Relaxed structures: Fd-3m C(110) on R-3m B6O(01-12)

6 cells of C(110) on 2 of B6O(01-12), with [1-10] along [01-1-1]; the film is strained by +1.9% and +0.7% in the plane and +0.0% along its normal. The learned potential PET-MAD placed the film on the substrate, for up to three pairs of terminations. DFT then relaxed up to 6 Å on each side of the interface, with the rest of the substrate held and the rest of the film rigid, and the same atoms of each slab alone.

The interface (B120C132H12O20), relaxed in r2SCAN+rVV10:
284
Lattice="5.1304 0 0 0 10.7454 0 0 0 46.08" pbc="T T F"
B 0.871 2.69 6.769
B 0.871 8.063 6.769
B 2.248 1.88 7.03
B 2.247 3.498 7.035
B 2.248 7.252 7.03
B 2.247 8.871 7.035
O 0.12 0.002 7.341
O 0.12 5.375 7.341
B 0.741 1.202 7.695
B 0.742 4.173 7.695
B 0.741 6.574 7.695
B 0.742 9.546 7.695
B 3.31 2.689 8.13
B 3.31 8.062 8.13
B 4.955 2.688 8.162
B 4.955 8.061 8.162
B 2.32 1.252 8.631
B 2.316 4.124 8.634
B 2.32 6.624 8.631
B 2.316 9.496 8.634
O 2.938 0 9.086
O 2.938 5.373 9.086
B 0.782 1.811 9.396
B 0.781 3.564 9.398
B 0.782 7.183 9.396
B 0.781 8.937 9.398
B 2.293 2.687 9.646
B 2.293 8.06 9.646
B 3.664 0.001 10.378
B 3.664 5.373 10.378
B 0.052 0.896 10.608
B 0.05 4.478 10.61
B 0.052 6.269 10.608
B 0.05 9.851 10.61
O 2.999 2.687 10.961
O 2.999 8.059 10.961
B 3.636 1.412 11.401
B 3.636 3.961 11.401
B 3.636 6.784 11.401
B 3.636 9.334 11.401
B 0.977 0 11.839
B 0.977 5.373 11.839
B 2.665 0 11.871
B 2.665 5.373 11.871
B 0.006 1.412 12.309
B 0.006 3.961 12.309
B 0.006 6.784 12.309
B 0.006 9.334 12.309
O 0.632 2.686 12.758
O 0.632 8.059 12.758
B 3.597 0.89 13.1
B 3.597 4.483 13.1
B 3.597 6.263 13.1
B 3.597 9.855 13.1
B 5.115 0 13.349
B 5.115 5.373 13.349
B 1.341 2.686 14.068
B 1.341 8.059 14.068
B 2.858 1.796 14.317
B 2.858 3.576 14.317
B 2.858 7.169 14.317
B 2.858 8.949 14.317
O 0.693 0 14.658
O 0.693 5.373 14.658
B 1.319 1.275 15.107
B 1.319 4.098 15.107
B 1.319 6.647 15.107
B 1.319 9.471 15.107
B 3.791 2.686 15.545
B 3.791 8.059 15.545
B 0.348 2.686 15.578
B 0.348 8.059 15.578
B 2.819 1.275 16.015
B 2.819 4.098 16.015
B 2.819 6.647 16.015
B 2.819 9.471 16.015
O 3.445 0 16.464
O 3.445 5.373 16.464
B 1.28 1.796 16.806
B 1.28 3.576 16.806
B 1.28 7.169 16.806
B 1.28 8.949 16.806
B 2.797 2.686 17.055
B 2.797 8.059 17.055
B 4.154 0 17.774
B 4.154 5.373 17.774
B 0.541 0.89 18.023
B 0.541 4.483 18.023
B 0.541 6.263 18.023
B 0.541 9.855 18.023
O 3.507 2.686 18.365
O 3.507 8.059 18.365
B 4.132 1.412 18.814
B 4.132 3.961 18.814
B 4.132 6.784 18.814
B 4.132 9.334 18.814
B 1.473 0 19.251
B 3.161 0 19.284
B 1.473 5.373 19.251
B 3.161 5.373 19.284
B 0.502 1.412 19.721
B 0.502 3.961 19.721
B 0.502 6.784 19.721
B 0.502 9.334 19.721
O 1.113 2.693 20.2
O 1.128 8.048 20.172
B 4.076 0.894 20.497
B 4.092 4.487 20.521
B 4.099 6.257 20.52
B 4.093 9.851 20.484
B 0.468 0.003 20.745
B 0.49 5.377 20.779
B 1.808 2.703 21.521
B 1.85 8.036 21.477
B 3.321 1.816 21.694
B 3.372 8.923 21.666
B 3.346 3.597 21.758
B 3.381 7.153 21.756
O 1.189 10.741 22.025
O 1.198 5.389 22.12
B 1.832 9.47 22.431
B 1.776 1.25 22.539
B 1.811 4.133 22.593
B 1.853 6.655 22.591
B 4.288 2.664 22.927
B 4.331 8.101 22.94
B 0.829 2.708 23.017
B 0.872 8.055 22.987
B 3.36 1.172 23.325
B 3.384 9.557 23.272
B 3.37 4.128 23.464
B 3.418 6.663 23.467
O 4.003 0.009 23.658
O 3.898 5.381 23.945
B 1.784 8.994 24.078
B 1.651 1.802 24.23
B 1.948 3.527 24.287
B 2.002 7.309 24.315
B 3.348 2.514 24.36
B 3.409 8.334 24.45
C 1.3 9.845 25.272
C 2.046 6.636 25.844
C 3.673 9.265 25.822
C 0.958 2.155 25.86
C 2.42 10.219 25.931
C 3.487 2.296 25.962
C 2.133 3.15 25.964
C 4.77 2.929 26.061
C 0.784 5.887 26.085
C 3.39 5.886 26.06
C 4.677 6.587 26.067
C 0.017 9.791 26.127
C 4.862 0.29 27.122
C 2.262 0.351 27.128
C 0.958 1.217 27.113
C 3.523 1.206 27.085
C 4.731 3.993 27.109
C 0.848 4.855 27.142
C 3.403 4.853 27.123
C 2.075 7.666 27.076
C 3.407 8.466 27.129
C 2.123 4.005 27.165
C 4.658 7.609 27.177
C 0.694 8.566 27.16
C 0.902 2.163 28.381
C 3.474 2.165 28.379
C 2.166 3.074 28.397
C 4.736 3.053 28.397
C 0.847 5.793 28.413
C 3.418 5.792 28.404
C 2.115 6.701 28.378
C 4.695 6.67 28.422
C 0.86 9.365 28.44
C 3.44 9.355 28.408
C 2.179 10.242 28.416
C 4.74 10.254 28.441
C 2.155 0.398 29.662
C 4.721 0.398 29.662
C 0.873 1.293 29.662
C 3.438 1.293 29.662
C 2.155 3.98 29.662
C 4.721 3.98 29.662
C 0.873 4.875 29.662
C 3.438 4.875 29.662
C 2.155 7.561 29.662
C 4.721 7.561 29.662
C 0.873 8.457 29.662
C 3.438 8.457 29.662
C 0.873 2.189 30.919
C 3.438 2.189 30.919
C 2.155 3.084 30.919
C 4.721 3.084 30.919
C 0.873 5.771 30.919
C 3.438 5.771 30.919
C 2.155 6.666 30.919
C 4.721 6.666 30.919
C 0.873 9.352 30.919
C 3.438 9.352 30.919
C 2.155 10.248 30.919
C 4.721 10.248 30.919
C 2.155 0.398 32.177
C 4.721 0.398 32.177
C 0.873 1.293 32.177
C 3.438 1.293 32.177
C 2.155 3.98 32.177
C 4.721 3.98 32.177
C 0.873 4.875 32.177
C 3.438 4.875 32.177
C 2.155 7.561 32.177
C 4.721 7.561 32.177
C 0.873 8.457 32.177
C 3.438 8.457 32.177
C 0.873 2.189 33.435
C 3.438 2.189 33.435
C 2.155 3.084 33.435
C 4.721 3.084 33.435
C 0.873 5.771 33.435
C 3.438 5.771 33.435
C 2.155 6.666 33.435
C 4.721 6.666 33.435
C 0.873 9.352 33.435
C 3.438 9.352 33.435
C 2.155 10.248 33.435
C 4.721 10.248 33.435
C 2.155 0.398 34.694
C 4.721 0.398 34.694
C 0.873 1.293 34.694
C 3.438 1.293 34.694
C 2.155 3.98 34.694
C 4.721 3.98 34.694
C 0.873 4.875 34.694
C 3.438 4.875 34.694
C 2.155 7.561 34.694
C 4.721 7.561 34.694
C 0.873 8.457 34.694
C 3.438 8.457 34.694
C 0.873 2.188 35.946
C 3.438 2.188 35.946
C 2.155 3.085 35.946
C 4.721 3.085 35.946
C 0.873 5.77 35.946
C 3.438 5.77 35.946
C 2.155 6.667 35.946
C 4.721 6.667 35.946
C 0.873 9.352 35.946
C 3.438 9.352 35.946
C 2.155 10.248 35.946
C 4.721 10.248 35.946
C 2.156 0.401 37.201
C 4.721 0.401 37.201
C 0.873 1.29 37.201
C 3.438 1.29 37.201
C 2.156 3.983 37.201
C 4.721 3.983 37.201
C 0.873 4.872 37.201
C 3.438 4.872 37.201
C 2.156 7.565 37.201
C 4.721 7.565 37.201
C 0.873 8.454 37.201
C 3.438 8.454 37.201
C 0.873 2.21 38.425
C 3.438 2.21 38.425
C 2.155 3.063 38.425
C 4.721 3.063 38.425
C 0.873 5.792 38.425
C 3.438 5.792 38.425
C 2.155 6.645 38.425
C 4.721 6.645 38.425
C 0.873 9.374 38.425
C 3.438 9.374 38.425
C 2.155 10.227 38.425
C 4.721 10.227 38.425
H 2.155 0.08 39.338
H 4.721 0.08 39.338
H 0.872 1.613 39.339
H 3.437 1.613 39.339
H 2.155 3.662 39.338
H 4.721 3.662 39.338
H 0.872 5.194 39.339
H 3.437 5.194 39.339
H 2.155 7.243 39.338
H 4.721 7.243 39.338
H 0.872 8.776 39.339
H 3.437 8.776 39.339

The strained slab of Fd-3m C(110) alone (C132H12), relaxed in r2SCAN+rVV10:
144
Lattice="5.1304 0 0 0 10.7454 0 0 0 26.88" pbc="T T F"
C 0.912 2.294 6.815
C 3.477 2.295 6.814
C 2.194 2.965 6.814
C 4.76 2.964 6.813
C 0.913 5.876 6.814
C 3.478 5.877 6.813
C 2.195 6.547 6.814
C 4.761 6.546 6.813
C 0.913 9.459 6.813
C 3.478 9.458 6.813
C 2.195 10.129 6.814
C 4.76 10.128 6.813
C 2.196 0.429 7.861
C 4.76 0.429 7.858
C 0.912 1.248 7.86
C 3.478 1.25 7.86
C 2.195 4.011 7.859
C 4.759 4.01 7.859
C 0.911 4.83 7.86
C 3.477 4.831 7.859
C 2.195 7.593 7.86
C 4.76 7.591 7.858
C 0.912 8.413 7.858
C 3.478 8.413 7.86
C 0.913 2.187 9.153
C 3.478 2.187 9.153
C 2.195 3.075 9.153
C 4.761 3.075 9.153
C 0.913 5.768 9.153
C 3.479 5.767 9.153
C 2.196 6.656 9.153
C 4.761 6.657 9.153
C 0.913 9.348 9.152
C 3.479 9.35 9.153
C 2.195 10.237 9.153
C 4.762 10.239 9.152
C 2.196 0.392 10.405
C 4.761 0.392 10.405
C 0.913 1.287 10.405
C 3.479 1.287 10.405
C 2.196 3.973 10.405
C 4.761 3.973 10.405
C 0.913 4.869 10.405
C 3.479 4.869 10.405
C 2.196 7.555 10.405
C 4.761 7.555 10.405
C 0.913 8.451 10.405
C 3.479 8.451 10.405
C 0.913 2.183 11.663
C 3.479 2.183 11.663
C 2.196 3.078 11.663
C 4.761 3.078 11.663
C 0.913 5.764 11.663
C 3.479 5.764 11.663
C 2.196 6.66 11.663
C 4.761 6.66 11.663
C 0.913 9.346 11.663
C 3.479 9.346 11.663
C 2.196 10.242 11.663
C 4.761 10.242 11.663
C 2.196 0.392 12.921
C 4.761 0.392 12.921
C 0.913 1.287 12.921
C 3.479 1.287 12.921
C 2.196 3.973 12.921
C 4.761 3.973 12.921
C 0.913 4.869 12.921
C 3.479 4.869 12.921
C 2.196 7.555 12.921
C 4.761 7.555 12.921
C 0.913 8.451 12.921
C 3.479 8.451 12.921
C 0.913 2.183 14.179
C 3.479 2.183 14.179
C 2.196 3.078 14.179
C 4.761 3.078 14.179
C 0.913 5.764 14.179
C 3.479 5.764 14.179
C 2.196 6.66 14.179
C 4.761 6.66 14.179
C 0.913 9.346 14.179
C 3.479 9.346 14.179
C 2.196 10.242 14.179
C 4.761 10.242 14.179
C 2.196 0.392 15.437
C 4.761 0.392 15.437
C 0.913 1.287 15.437
C 3.479 1.287 15.437
C 2.196 3.973 15.437
C 4.761 3.973 15.437
C 0.913 4.869 15.437
C 3.479 4.869 15.437
C 2.196 7.555 15.437
C 4.761 7.555 15.437
C 0.913 8.451 15.437
C 3.479 8.451 15.437
C 0.913 2.182 16.689
C 3.478 2.182 16.689
C 2.196 3.079 16.689
C 4.761 3.079 16.689
C 0.913 5.764 16.689
C 3.478 5.764 16.689
C 2.196 6.66 16.689
C 4.761 6.66 16.689
C 0.913 9.346 16.689
C 3.478 9.346 16.689
C 2.196 10.242 16.689
C 4.761 10.242 16.689
C 2.196 0.395 17.944
C 4.761 0.395 17.944
C 0.913 1.284 17.944
C 3.478 1.284 17.944
C 2.196 3.977 17.944
C 4.761 3.977 17.944
C 0.913 4.866 17.944
C 3.478 4.866 17.944
C 2.196 7.559 17.944
C 4.761 7.559 17.944
C 0.913 8.448 17.944
C 3.478 8.448 17.944
C 0.913 2.204 19.169
C 3.479 2.204 19.169
C 2.196 3.057 19.168
C 4.761 3.057 19.168
C 0.913 5.786 19.169
C 3.479 5.786 19.169
C 2.196 6.639 19.168
C 4.761 6.639 19.168
C 0.913 9.368 19.169
C 3.479 9.368 19.169
C 2.196 10.22 19.168
C 4.761 10.22 19.168
H 2.196 0.073 20.081
H 4.761 0.073 20.081
H 0.912 1.606 20.082
H 3.477 1.606 20.082
H 2.196 3.655 20.081
H 4.761 3.655 20.081
H 0.912 5.188 20.082
H 3.477 5.188 20.082
H 2.196 7.237 20.081
H 4.761 7.237 20.081
H 0.912 8.77 20.082
H 3.477 8.77 20.082
